Relaxed structures: P6/mmm LaZn5(0001) on P42/mnm ZnF2(101)

2 cells of LaZn5(0001) on 2 of ZnF2(101), with [11-20] along [10-1]; the film is strained by +4.1% and +0.0% in the plane and −1.8% along its normal. The learned potential PET-MAD placed the film on the substrate, for up to three pairs of terminations. DFT then relaxed up to 6 Å on each side of the interface, with the rest of the substrate held and the rest of the film rigid, and the same atoms of each slab alone.

The interface (56 F, 6 La and 58 Zn atoms), relaxed in r2SCAN+rVV10:
120
Lattice="0 5.6338 0 -9.3659 0 0 0 0 43.2" pbc="T T F"
F -8.426 0.797 6.871
F -3.743 0.797 6.871
F -7.968 3.614 6.869
F -3.285 3.614 6.869
Zn -7.171 2.051 7.655
Zn -2.488 2.051 7.655
Zn -9.223 4.866 7.659
Zn -4.54 4.866 7.659
F -6.097 0.369 8.328
F -1.415 0.369 8.328
F -5.611 3.182 8.329
F -0.928 3.182 8.329
F -7.942 1.882 9.5
F -3.259 1.882 9.5
F -8.449 4.696 9.5
F -3.766 4.696 9.5
Zn -6.991 0.238 10.195
Zn -2.308 0.238 10.195
Zn -4.719 3.054 10.197
Zn -0.036 3.054 10.197
F -5.601 1.421 10.99
F -0.918 1.421 10.99
F -6.107 4.24 10.989
F -1.424 4.24 10.989
F -7.948 0.152 12.02
F -3.265 0.152 12.02
F -8.443 2.969 12.02
F -3.76 2.969 12.02
Zn -4.683 1.331 12.808
Zn 0 1.331 12.808
Zn -7.024 4.148 12.808
Zn -2.341 4.148 12.808
F -6.101 2.51 13.597
F -1.418 2.51 13.597
F -5.606 5.327 13.597
F -0.923 5.327 13.597
F -8.443 1.228 14.623
F -3.76 1.228 14.623
F -7.948 4.045 14.623
F -3.265 4.045 14.623
Zn -7.024 2.407 15.412
Zn -2.341 2.407 15.412
Zn -4.683 5.224 15.412
Zn 0 5.224 15.412
F -6.101 0.769 16.2
F -1.418 0.769 16.2
F -5.606 3.585 16.2
F -0.923 3.585 16.2
F -7.948 2.304 17.227
F -3.265 2.304 17.227
F -8.443 5.121 17.227
F -3.76 5.121 17.227
Zn -7.024 0.665 18.015
Zn -2.341 0.665 18.015
Zn -4.683 3.482 18.015
Zn 0 3.482 18.015
F -5.606 1.844 18.803
F -0.923 1.844 18.803
F -6.101 4.661 18.803
F -1.418 4.661 18.803
F -3.299 0.469 19.826
F -7.947 0.642 19.829
F -3.722 3.288 19.825
F -8.435 3.454 19.827
Zn -0.061 1.871 20.592
Zn -6.961 4.689 20.594
Zn -4.634 1.65 20.659
Zn -2.387 4.467 20.66
F -0.998 0.165 21.222
F -6.025 2.981 21.221
F -5.638 0.182 21.552
F -1.382 2.995 21.556
F -8.436 1.554 22.337
F -7.952 4.37 22.34
F -3.793 1.699 22.566
F -3.235 4.515 22.564
Zn -6.968 2.691 22.877
Zn -0.053 5.509 22.876
Zn -4.406 0.08 23.721
Zn -2.61 2.895 23.716
F -1.164 1.085 23.979
F -5.856 3.899 23.981
F -6.385 1.325 24.132
F -0.637 4.144 24.133
La -5.744 2.71 26.015
La -1.27 5.533 26.017
Zn -2.716 2.759 26.173
Zn -4.3 5.57 26.175
Zn -8.952 2.714 26.303
Zn -7.427 5.523 26.303
Zn -3.502 1.327 28.206
Zn -1.223 2.711 28.204
Zn -3.511 4.144 28.207
Zn -5.791 5.528 28.206
Zn -8.194 1.3 28.273
Zn -8.185 4.117 28.277
Zn -9.04 2.712 30.257
La -5.838 2.72 30.306
Zn -2.703 2.72 30.253
Zn -7.34 5.531 30.257
Zn -4.31 5.538 30.253
La -1.176 5.536 30.306
Zn -8.188 1.305 32.336
Zn -3.507 1.305 32.336
Zn -1.165 2.709 32.319
Zn -8.19 4.122 32.336
Zn -3.505 4.122 32.336
Zn -5.848 5.526 32.319
Zn -9.013 2.712 34.331
Zn -2.686 2.715 34.332
Zn -7.369 5.532 34.332
Zn -4.33 5.529 34.331
La -5.845 2.716 34.421
La -1.162 5.532 34.421
Zn -8.187 1.308 36.412
Zn -3.503 1.297 36.409
Zn -8.186 4.114 36.409
Zn -3.504 4.125 36.412
Zn -1.169 2.723 36.461
Zn -5.852 5.54 36.461

The strained slab of P6/mmm LaZn5(0001) alone (6 La and 30 Zn atoms), relaxed in r2SCAN+rVV10:
36
Lattice="0 5.6338 0 -9.3659 0 0 0 0 24" pbc="T T F"
Zn -9.054 2.58 6.816
Zn -2.64 2.579 6.815
Zn -7.322 5.616 6.815
Zn -4.37 5.616 6.816
La -5.847 2.771 6.947
La -1.163 5.425 6.947
Zn -8.188 4.098 8.838
Zn -3.505 4.098 8.838
Zn -8.188 1.281 8.922
Zn -3.505 1.281 8.922
Zn -1.163 2.689 8.924
Zn -5.846 5.507 8.924
Zn -8.99 2.718 10.946
La -5.846 2.667 10.922
Zn -2.702 2.718 10.946
Zn -7.385 5.479 10.945
Zn -4.307 5.479 10.946
La -1.163 5.529 10.922
Zn -8.186 1.282 13.011
Zn -3.505 1.282 13.011
Zn -1.163 2.686 12.994
Zn -8.188 4.099 13.011
Zn -3.503 4.099 13.011
Zn -5.846 5.503 12.994
Zn -9.011 2.689 15.006
Zn -2.683 2.692 15.006
Zn -7.367 5.509 15.006
Zn -4.328 5.506 15.006
La -5.843 2.693 15.096
La -1.16 5.51 15.096
Zn -8.184 1.286 17.087
Zn -3.5 1.274 17.084
Zn -1.167 2.7 17.136
Zn -8.183 4.091 17.084
Zn -3.502 4.102 17.087
Zn -5.85 5.517 17.136

The interface (56 F, 6 La and 58 Zn atoms), relaxed in r2SCAN+rVV10:
120
Lattice="0 5.6338 0 -9.3659 0 0 0 0 43.2" pbc="T T F"
F -8.426 0.797 6.944
F -3.743 0.797 6.944
F -7.968 3.614 6.943
F -3.285 3.614 6.943
Zn -7.171 2.051 7.729
Zn -2.488 2.051 7.729
Zn -9.223 4.866 7.732
Zn -4.54 4.866 7.732
F -6.097 0.369 8.402
F -1.415 0.369 8.402
F -5.611 3.182 8.402
F -0.928 3.182 8.402
F -7.942 1.882 9.573
F -3.259 1.882 9.573
F -8.449 4.696 9.574
F -3.766 4.696 9.574
Zn -6.991 0.238 10.268
Zn -2.308 0.238 10.268
Zn -4.719 3.054 10.27
Zn -0.036 3.054 10.27
F -5.601 1.421 11.064
F -0.918 1.421 11.064
F -6.107 4.24 11.062
F -1.424 4.24 11.062
F -7.948 0.152 12.093
F -3.265 0.152 12.093
F -8.443 2.969 12.093
F -3.76 2.969 12.093
Zn -4.683 1.331 12.882
Zn 0 1.331 12.882
Zn -7.024 4.148 12.882
Zn -2.341 4.148 12.882
F -6.101 2.51 13.67
F -1.418 2.51 13.67
F -5.606 5.327 13.67
F -0.923 5.327 13.67
F -8.443 1.228 14.697
F -3.76 1.228 14.697
F -7.948 4.045 14.697
F -3.265 4.045 14.697
Zn -7.024 2.407 15.485
Zn -2.341 2.407 15.485
Zn -4.683 5.224 15.485
Zn 0 5.224 15.485
F -6.101 0.769 16.273
F -1.418 0.769 16.273
F -5.606 3.585 16.273
F -0.923 3.585 16.273
F -7.948 2.304 17.3
F -3.265 2.304 17.3
F -8.443 5.121 17.3
F -3.76 5.121 17.3
Zn -7.024 0.665 18.089
Zn -2.341 0.665 18.089
Zn -4.683 3.482 18.089
Zn 0 3.482 18.089
F -5.606 1.844 18.877
F -0.923 1.844 18.877
F -6.101 4.661 18.877
F -1.418 4.661 18.877
F -7.997 0.591 19.878
F -3.226 0.553 19.926
F -8.504 3.372 19.934
F -3.738 3.397 19.882
Zn -4.65 1.761 20.645
Zn -7.099 4.587 20.645
Zn -0.104 1.731 20.74
Zn -2.283 4.53 20.727
F -5.671 0.148 21.392
F -6.08 2.978 21.416
F -0.851 0.033 21.527
F -1.532 2.867 21.552
F -3.856 1.641 22.49
F -8.454 1.669 22.518
F -7.929 4.468 22.503
F -3.332 4.495 22.507
Zn -7.02 2.817 23.169
Zn -4.772 5.622 23.168
Zn -9.296 0 23.438
Zn -2.592 2.844 23.503
F -1.513 1.171 23.924
F -6.11 1.238 23.963
F -0.947 3.98 24.061
F -5.694 4.105 24.055
Zn -3.837 2.474 25.841
Zn -1.985 4.166 25.826
Zn -8.533 0.06 25.907
Zn -6.64 3.98 25.919
Zn -1.613 1.148 25.964
Zn -6.256 1.361 26.042
Zn -5.318 2.785 27.929
Zn -0.725 5.382 27.932
La -8.575 2.614 28
Zn -2.35 2.717 27.984
Zn -7.052 5.458 27.984
La -3.878 5.57 28.003
Zn -6.236 1.284 29.996
Zn -1.546 1.257 30.015
Zn -3.889 2.676 30.045
Zn -6.221 4.086 30.016
Zn -1.54 4.078 30.043
Zn -8.579 5.49 30.029
La -8.568 2.674 32.087
Zn -5.426 2.673 32.107
Zn -2.347 2.668 32.106
Zn -7.03 5.484 32.106
La -3.885 5.491 32.087
Zn -0.743 5.49 32.107
Zn -3.881 2.67 34.139
Zn -8.564 5.486 34.139
Zn -6.229 1.27 34.154
Zn -1.547 1.264 34.157
Zn -6.23 4.081 34.157
Zn -1.546 4.086 34.154
La -8.569 2.674 36.133
La -3.886 5.49 36.133
Zn -5.398 2.672 36.208
Zn -2.37 2.677 36.21
Zn -7.053 5.494 36.21
Zn -0.715 5.489 36.208

The strained slab of P6/mmm LaZn5(0001) alone (6 La and 30 Zn atoms), relaxed in r2SCAN+rVV10:
36
Lattice="0 5.6338 0 -9.3659 0 0 0 0 24" pbc="T T F"
Zn -4.018 2.674 6.809
Zn -8.701 5.49 6.809
Zn -6.359 1.264 6.868
Zn -1.677 1.264 6.868
Zn -6.359 4.08 6.868
Zn -1.676 4.081 6.868
La -8.701 2.672 8.741
La -4.018 5.489 8.741
Zn -5.497 2.672 8.946
Zn -2.539 2.672 8.946
Zn -7.222 5.489 8.946
Zn -0.814 5.489 8.946
Zn -6.359 1.263 10.951
Zn -1.676 1.263 10.95
Zn -4.018 2.672 10.996
Zn -6.359 4.08 10.95
Zn -1.676 4.08 10.951
Zn -8.701 5.489 10.996
La -8.7 2.673 13.01
Zn -5.557 2.673 13.03
Zn -2.479 2.667 13.029
Zn -7.162 5.484 13.029
La -4.017 5.49 13.01
Zn -0.874 5.489 13.03
Zn -6.36 1.269 15.076
Zn -1.679 1.263 15.08
Zn -4.013 2.669 15.062
Zn -6.362 4.08 15.08
Zn -1.677 4.086 15.076
Zn -8.696 5.486 15.062
La -8.7 2.673 17.056
Zn -5.529 2.671 17.131
Zn -2.502 2.676 17.133
Zn -7.184 5.493 17.133
La -4.018 5.49 17.056
Zn -0.846 5.488 17.131
